Crystal record: NaInTe (Cmcm)

This crystal was built from KInPo (P21/m; itself a constructed crystal) by replacing Po by Te, then replacing K by Na.

We optimised the atoms and lattice with plane-wave r2SCAN in VASP, keeping the symmetry. We then ran the hybrid HSE06 (VASP) on the result. For comparison we relaxed it with PBEsol (GPAW) and the machine-learned potential PET-OMat-S.

Computing times, on virtual CPUs of a shared Intel Xeon server
Method | k-points | One run
r2SCAN (VASP) | 8×7×8 | not given
PBEsol (GPAW) | 8×7×8 | 3.1 min on 4 CPUs
HSE06 (VASP) | 8×6×8 | not given
CAM-B3LYP (VASP) | 5×4×5 | not given
PET-OMat-S | n/a | under 1 s on 1 CPU
One run is the wall time to compute the 6-atom cell from scratch, at fixed geometry with those k-points, plus any analysis of its bands, orbitals and charges, which differs between methods. HSE06 (VASP) takes its exact exchange from every second k-point along each axis.

Spin-orbit coupling is left out of the properties listed below, though the crystal holds Te.

data_NaInTe
_symmetry_space_group_name_H-M 'Cmcm'
_symmetry_Int_Tables_number 63
_cell_length_a 4.226
_cell_length_b 17.781
_cell_length_c 5.104
_cell_angle_alpha 90
_cell_angle_beta 90
_cell_angle_gamma 90
loop_
_atom_site_label
_atom_site_fract_x
_atom_site_fract_y
_atom_site_fract_z
Na1 0 0.1719 0.75
In1 0 0.034 0.25
Te1 0 0.6482 0.25

Band gap (eV): r2SCAN gives 0.16, HSE06 gives 0.47, PBEsol gives 0.00
Formation energy (eV/atom): r2SCAN gives −0.736, PBEsol gives −0.538, PET-OMat-S gives −0.585
Volume per atom (Å³): r2SCAN gives 31.96, PBEsol gives 31.07, PET-OMat-S gives 33.09
Bulk modulus (GPa): PET-OMat-S gives 22

At 0 K, PET-OMat-S finds no imaginary vibration in a supercell of 48 atoms.